Relaxed structures: amorphous Hf66Al29Zr5 oxide

A learned potential made each cell by melting and quenching, and DFT then relaxed it at 0 K.

A cell of the glass, with its volume free (Al10Hf23O63Zr), relaxed in r2SCAN+rVV10:
97
Lattice="10.4172 0 0 0 10.4172 0 0 0 10.4172" pbc="T T T"
Hf 0.951 0.405 0.135
O 4.074 2.863 0.168
O 5.23 0.113 0.257
O 9.829 1.974 0.682
O 2.428 5.206 0.724
O 3.765 7.664 1.03
O 8.181 9.944 0.962
O 2.816 10.242 0.991
Al 0.828 5.902 1.059
Al 4.06 5.893 1.063
O 7.108 4.919 1.227
Hf 7.899 1.441 1.437
O 1.789 2.127 1.401
Hf 4.09 1.381 1.622
O 0.495 9.413 1.592
O 6.029 2.049 1.799
O 8.681 7.6 1.77
O 10.125 4.761 1.882
Hf 2.439 8.71 2.267
Hf 8.434 5.728 2.391
O 1.345 6.997 2.406
O 4.766 5.448 2.615
Hf 9.148 9.356 2.699
Hf 0.312 2.882 2.811
O 8.235 3.009 2.789
O 4.047 2.841 3.019
Hf 5.953 3.725 3.022
O 4.392 10.05 3.129
O 9.788 0.998 3.209
O 7.458 0.124 3.459
O 1.683 4.378 3.452
O 6.438 7.904 3.566
Al 5.991 9.583 3.84
O 2.014 9.648 3.935
O 7.287 5.219 4.025
O 1.647 1.898 4.063
O 3.435 7.549 4.207
Zr 1.448 6.205 4.328
O 9.69 6.165 4.337
Hf 5.306 6.487 4.417
O 9.909 9.017 4.444
Hf 8.18 1.926 4.537
O 6.249 2.286 4.521
Hf 3.04 3.317 4.654
O 9.864 3.418 4.763
Al 3.541 9.329 4.845
O 5.009 4.39 4.99
Hf 0.79 0.296 5.114
Al 8.686 4.86 5.298
O 5.201 9.498 5.476
O 2.533 5.053 5.744
O 9.432 1.157 5.88
O 1.022 7.376 5.925
O 3.997 2.099 5.967
Hf 9.35 7.771 5.973
O 7.884 3.45 6.068
O 5.731 6.933 6.259
O 2.574 9.828 6.348
O 7.858 9.03 6.402
O 1.394 1.841 6.536
Hf 5.913 3.053 6.506
Al 10.235 2.743 6.624
O 8.684 5.981 6.685
O 0.059 9.642 6.805
O 6.988 1.25 7.178
O 0.288 4.384 7.16
Hf 5.98 8.61 7.226
Al 1.949 4.993 7.387
Hf 3.1 1.132 7.483
Hf 8.838 0.165 7.658
Hf 1.316 8.317 7.738
O 6.047 4.35 8.138
O 9.747 7.777 8.099
O 4.615 10.148 8.097
O 9.585 2.05 8.169
O 4.794 2.239 8.263
O 1.55 6.411 8.302
O 2.982 4.046 8.433
Hf 9.716 5.706 8.561
O 5.028 7.76 8.8
O 7.332 9.604 8.816
Hf 6.139 0.926 9.024
Al 4.635 3.875 9.123
O 1.993 1.54 9.195
O 2.185 9.297 9.23
O 8.349 4.429 9.308
O 7.659 6.839 9.442
O 9.921 9.999 9.395
Al 9.23 2.945 9.644
O 0.317 4.127 9.73
Al 6.81 5.286 9.718
Hf 4.087 9.02 9.896
O 7.562 2.014 9.958
Hf 8.769 8.32 10.104
Hf 2.087 3.372 10.215
O 5.036 5.293 10.164
O 10.258 6.796 10.335

A cell of the glass, with its volume free (Al10Hf23O65Zr2), relaxed in r2SCAN+rVV10:
100
Lattice="10.5668 0 0 0 10.5668 0 0 0 10.5668" pbc="T T T"
O 3.588 0.39 0.061
O 7.684 3.7 0.223
Al 7.598 1.824 0.283
O 2.555 5.478 0.382
O 8.954 8.743 0.48
Hf 2.924 2.308 0.602
O 1.36 9.315 0.74
Hf 1.967 7.443 0.809
Al 5.153 10.523 0.823
O 10.236 4.662 0.926
Hf 10.055 10.421 0.963
O 5.76 7.291 1.228
Hf 4.427 5.534 1.254
Al 7.635 7.691 1.273
O 6.202 1.263 1.455
O 4.427 3.542 1.463
O 8.788 1.44 1.6
Al 8.472 4.502 1.625
O 1.776 3.132 2.096
O 8.487 6.263 2.094
O 3.388 7.094 2.257
O 4.74 9.67 2.327
O 0.795 6.741 2.454
O 0.418 0.905 2.572
O 3.669 1.332 2.617
O 6.901 4.108 2.74
O 10.045 9.094 2.744
Hf 0.579 4.608 2.758
Hf 5.611 2.552 2.873
O 7.367 8.349 2.933
O 9.298 3.719 2.955
Al 9.627 2.005 3.112
Hf 5.38 7.939 3.189
O 5.22 5.882 3.426
Al 3.61 10.318 3.595
Hf 9.407 7.384 3.682
O 2.514 4.869 3.85
Hf 2.37 2.413 3.942
Hf 2.229 6.865 4.038
Al 6.779 5.304 4.084
O 3.437 8.552 4.171
Hf 0.275 10.221 4.171
O 0.435 2.968 4.337
O 4.28 3.012 4.338
O 2.129 0.407 4.421
O 9.176 0.887 4.425
O 6.616 1.809 4.631
O 0.169 5.776 4.621
O 7.941 6.426 4.818
O 0.967 8.305 4.841
O 4.453 10.388 5.199
O 5.736 7.826 5.287
O 9.092 8.807 5.266
O 6.134 4.45 5.492
Al 5.854 0.613 5.65
Hf 4.04 4.597 5.577
O 3.335 6.559 5.828
O 2.297 3.323 5.908
Al 8.705 10.559 5.863
O 8.918 3.989 5.989
Hf 0.301 4.204 6.066
O 7.039 9.986 6.136
Hf 4.034 8.544 6.221
Hf 7.363 2.975 6.269
Zr 7.448 7.779 6.411
O 10.49 10.466 6.414
Hf 0.476 8.542 6.832
O 8.394 1.221 7.194
O 5.712 1.407 7.191
O 4.262 3.725 7.343
O 9.721 7.181 7.276
O 0.214 2.659 7.525
O 2.411 8.77 7.461
O 1.331 4.881 7.776
O 5.272 8.98 7.813
O 6.623 6.581 7.852
Hf 2.379 2.93 8.007
O 2.066 0.905 8.114
O 6.803 3.639 8.059
O 8.089 8.933 8.17
Hf 10.316 0.934 8.342
Hf 6.914 0.012 8.432
Al 5.33 2.662 8.457
O 0.169 9.344 8.74
O 9.252 5.455 9.135
Hf 7.272 5.128 9.272
Hf 9.324 7.656 9.285
Hf 2.215 9.914 9.449
O 3.899 2.694 9.457
Zr 5.482 7.718 9.517
O 6.33 1.607 9.564
O 8.685 0.71 9.738
Hf 0.636 4.993 9.733
O 1.555 3.205 9.899
O 0.628 7.018 9.92
O 5.327 5.574 10
O 3.476 8.155 10.029
O 7.515 7.029 10.147
O 0.729 0.811 10.201
O 6.122 9.569 10.229

A cell of the glass, with its volume free (Al10Hf23O65Zr2), relaxed in r2SCAN+rVV10:
100
Lattice="10.587 0 0 0 10.587 0 0 0 10.587" pbc="T T T"
Hf 10.347 2.881 0.096
O 8.254 2.639 0.214
O 8.348 9.492 0.17
O 1.705 6.599 0.501
Al 5.184 6.389 0.601
Hf 7.661 4.535 0.665
O 1.324 9.365 0.799
O 9.696 4.709 0.863
Al 5.596 2.014 1.097
Al 2.347 5.08 1.158
Hf 2.514 0.596 1.342
O 6.606 0.558 1.276
O 0.737 1.579 1.35
Hf 6.501 9.145 1.44
O 3.925 1.93 1.513
O 4.065 5.297 1.512
O 4.689 8.091 1.49
Zr 10.054 8.934 1.474
O 6.333 3.366 1.978
O 6.52 5.885 1.968
O 8.046 8.1 2.182
O 1.586 4.553 2.679
Al 5.26 4.669 2.726
Al 0.049 1.482 2.994
O 10.552 7.802 3.019
O 2.923 10.131 2.992
O 9.413 2.656 3.113
O 10.203 10.367 3.163
Hf 3.854 8.245 3.319
O 5.948 9.291 3.382
O 2.42 6.976 3.508
O 8.984 5.649 3.581
Hf 7.388 6.899 3.725
O 1.585 1.894 3.775
O 3.971 3.942 3.781
Hf 0.659 6.039 3.758
Al 2.213 3.579 4.111
Hf 8.285 3.811 4.196
O 5.236 6.923 4.171
O 6.366 4.68 4.269
O 4.789 1.165 4.405
O 8.446 8.439 4.665
Hf 10.408 8.976 4.752
Al 5.561 10.23 4.783
Hf 2.864 0.694 4.873
O 7.104 2.356 4.957
O 0.888 4.426 5.079
O 3.974 9.359 5.126
Zr 5.152 3.043 5.211
O 1.396 10.032 5.521
O 0.674 7.216 5.555
O 3 2.669 5.668
O 7.36 6.633 5.9
O 6.877 10.513 5.873
O 8.828 4.31 6.024
Hf 5.097 6.4 6.125
O 9.589 1.862 6.499
O 3.163 6.982 6.522
Hf 7.758 8.82 6.516
O 9.67 9.543 6.581
O 4.689 4.44 6.659
Hf 7.569 1.736 6.792
O 5.679 8.303 6.78
O 3.435 0.382 6.936
Hf 10.566 3.673 6.949
Hf 2.663 9.025 6.87
Al 1.427 6.27 6.985
O 5.571 2.001 7.174
Al 2.647 2.995 7.408
O 1.845 4.568 7.437
O 1.187 2.012 7.583
Hf 8.085 5.595 7.566
O 10.188 5.823 7.578
Hf 10.469 0.428 7.865
O 7.384 3.622 7.935
O 5.996 5.992 8.021
O 8.143 0.305 8.094
O 7.905 7.861 8.284
O 1.302 9.633 8.312
O 3.804 9.005 8.499
Hf 5.471 3.82 8.551
O 1.49 7.076 8.583
Hf 4.451 0.658 8.717
O 3.713 2.696 8.735
Hf 5.566 8.013 8.791
O 10.09 3.772 8.907
O 6.023 9.987 9.378
O 8.399 5.79 9.644
O 9.912 1.02 9.715
Hf 0.171 5.731 9.765
O 5.875 1.977 9.851
O 4.129 7.023 9.86
Hf 7.759 0.741 10.037
Al 8.299 7.642 9.987
Hf 2.365 8.256 9.952
O 3.287 0.03 10.224
O 5.886 4.807 10.269
O 1.448 4.137 10.517
O 9.967 7.539 10.527
O 6.595 7.546 10.554
